Relaxed structures: Al0.6875Ga0.3125As/In0.1875Al0.5625Ga0.25As on GaAs0.5625P0.4375(110)

Each layer is strained to the substrate's lattice, and an alloy is one quasirandom cell.

Bulk Al0.6875Ga0.3125As, strained in its (110) plane (11 Al, 16 As and 5 Ga atoms), relaxed in r2SCAN+rVV10:
32
Lattice="7.8588 0 0 0 11.114 0 0 0 8.0996" pbc="T T T"
Al 0.001 0.009 1.01
Al 3.929 0.01 1.01
As 1.963 4.155 1.013
As 5.896 4.153 1.011
Al 3.931 5.569 1.015
Al 7.857 5.572 1.014
As 1.966 9.711 1.012
As 5.894 9.713 1.012
As 0 1.375 3.038
As 3.929 1.373 3.036
Al 1.966 2.791 3.039
Al 5.893 2.791 3.039
As 0.003 6.932 3.037
As 3.926 6.935 3.038
Ga 5.895 8.346 3.039
Al 1.962 8.352 3.038
Ga -0.001 0.007 5.065
Al 3.928 0.018 5.065
As 1.962 4.156 5.062
As 5.898 4.154 5.063
Ga 3.931 5.572 5.062
Al 7.857 5.577 5.061
As 1.968 9.713 5.062
As 5.89 9.714 5.062
As -0.001 1.378 7.087
As 3.93 1.376 7.089
Al 1.966 2.792 7.086
Al 5.893 2.792 7.085
As 0 6.93 7.087
As 3.93 6.933 7.087
Ga 1.964 8.348 7.084
Ga 5.896 8.348 7.085

Bulk In0.1875Al0.5625Ga0.25As, strained in its (110) plane (9 Al, 16 As, 4 Ga and 3 In atoms), relaxed in r2SCAN+rVV10:
32
Lattice="7.8588 0 0 0 11.114 0 0 0 8.2965" pbc="T T T"
As 1.878 4.146 0.931
In 3.94 0.021 1.021
As 5.984 4.055 1.038
In 3.954 5.624 1.026
Al 7.837 5.592 1.016
As 1.879 9.612 1.034
As 5.983 9.59 1.037
Al 7.848 11.103 1.017
As 7.767 1.251 3.109
In 1.93 2.826 3.141
Al 5.927 2.798 3.139
As 0.001 6.89 3.115
Al 1.931 8.354 3.14
Al 5.928 8.352 3.147
As 4.018 1.364 3.219
As 3.929 7.006 3.218
Al 7.847 0.008 5.193
As 5.914 4.166 5.185
Ga 3.954 5.602 5.21
Al 7.841 5.616 5.202
As 1.948 9.721 5.185
As 5.91 9.701 5.198
Al 3.941 11.106 5.203
As 1.953 4.257 5.287
As 0 1.336 7.245
As 3.929 1.443 7.158
Ga 1.935 2.798 7.223
Ga 5.924 2.8 7.228
As 3.942 7.034 7.164
Ga 1.927 8.354 7.227
Al 5.924 8.376 7.235
As 7.835 6.92 7.252

A superlattice of the two layers (40 Al, 64 As, 18 Ga and 6 In atoms), relaxed in r2SCAN:
128
Lattice="7.8588 0 0 0 11.114 0 0 0 32.7922" pbc="T T T"
Al 0.006 0.031 0.979
Al 3.929 0.029 0.992
As 1.966 4.159 1.004
As 5.897 4.156 0.963
Al 0.001 5.572 0.975
Al 3.932 5.569 0.991
As 1.967 9.725 0.967
As 5.896 9.739 0.993
As 0.003 1.388 3.009
As 3.929 1.388 3.014
Al 1.966 2.801 3.024
Al 5.895 2.801 2.999
As 0.005 6.938 3.001
As 3.927 6.945 3.007
Al 1.962 8.363 2.998
Ga 5.898 8.356 3.013
Ga 0.001 0.016 5.035
Al 3.929 0.027 5.036
As 1.962 4.171 5.039
As 5.899 4.164 5.028
Ga 3.933 5.585 5.033
Al 7.857 5.588 5.031
As 1.969 9.72 5.029
As 5.891 9.724 5.036
As 0 1.387 7.059
As 3.931 1.388 7.057
Al 1.966 2.803 7.057
Al 5.895 2.804 7.056
As -0.001 6.939 7.061
As 3.932 6.946 7.056
Ga 1.962 8.358 7.058
Ga 5.898 8.359 7.059
Al 0.001 0.021 9.086
Al 3.928 0.02 9.074
As 1.963 4.168 9.078
As 5.896 4.161 9.089
Al 3.933 5.578 9.076
Al 7.856 5.584 9.089
As 1.965 9.721 9.09
As 5.894 9.726 9.085
As 0 1.393 11.111
As 3.928 1.381 11.096
Al 1.967 2.801 11.098
Al 5.89 2.8 11.121
As 0.001 6.947 11.114
As 3.925 6.942 11.095
Al 1.963 8.363 11.122
Ga 5.892 8.358 11.113
Ga 0.001 0.024 13.137
Al 3.924 0.029 13.126
As 1.951 4.162 13.116
Ga 3.929 5.57 13.113
Al 7.855 5.581 13.13
As 5.896 9.74 13.132
As 5.904 4.158 13.156
As 1.959 9.725 13.154
As 3.929 1.453 15.092
Al 1.929 2.792 15.132
As 3.933 7.01 15.069
Ga 5.924 8.354 15.137
As 7.855 1.334 15.201
Al 5.925 2.797 15.189
As 7.846 6.897 15.179
Ga 1.928 8.347 15.176
As 1.874 4.145 17.135
In 3.94 0.008 17.242
As 5.976 9.569 17.248
Al 7.841 11.08 17.245
As 5.987 4.046 17.288
In 3.957 5.621 17.25
Al 7.834 5.591 17.255
As 1.877 9.6 17.277
As 7.763 1.238 19.336
As 4.014 1.356 19.442
In 1.923 2.82 19.352
Al 5.926 2.786 19.381
As 7.858 6.884 19.35
As 3.927 6.994 19.447
Al 1.931 8.344 19.377
Al 5.924 8.341 19.367
As 5.915 4.156 21.419
Ga 3.951 5.586 21.44
Al 7.84 5.606 21.433
As 1.948 9.713 21.416
As 5.908 9.692 21.417
Al 3.939 11.098 21.429
Al 7.847 11.112 21.421
As 1.949 4.242 21.508
As 3.929 1.428 23.389
As 3.943 7.019 23.396
As 7.858 1.324 23.473
Ga 1.935 2.786 23.451
Ga 5.923 2.787 23.456
As 7.833 6.913 23.481
Ga 1.93 8.342 23.454
Al 5.921 8.368 23.457
As 1.88 4.134 25.458
Al 7.838 5.579 25.537
Al 7.847 11.089 25.537
In 3.939 0.016 25.559
As 5.986 4.044 25.557
In 3.957 5.615 25.563
As 1.879 9.602 25.554
As 5.981 9.58 25.558
As 7.767 1.234 27.631
As 0.003 6.873 27.635
In 1.924 2.82 27.677
Al 5.931 2.785 27.653
Al 1.93 8.342 27.654
Al 5.931 8.339 27.666
As 4.017 1.362 27.76
As 3.93 7 27.757
As 5.912 4.161 29.686
Al 7.844 5.612 29.73
As 1.958 9.709 29.689
As 5.905 9.678 29.72
Al 3.945 11.095 29.739
Al 7.847 11.107 29.716
As 1.961 4.25 29.828
Ga 3.957 5.601 29.754
As 0.003 1.38 31.728
As 3.933 1.369 31.748
Ga 5.894 2.795 31.719
Ga 1.968 8.352 31.729
Ga 1.972 2.796 31.772
As 3.945 6.951 31.78
As 7.849 6.955 31.759
Al 5.897 8.37 31.771
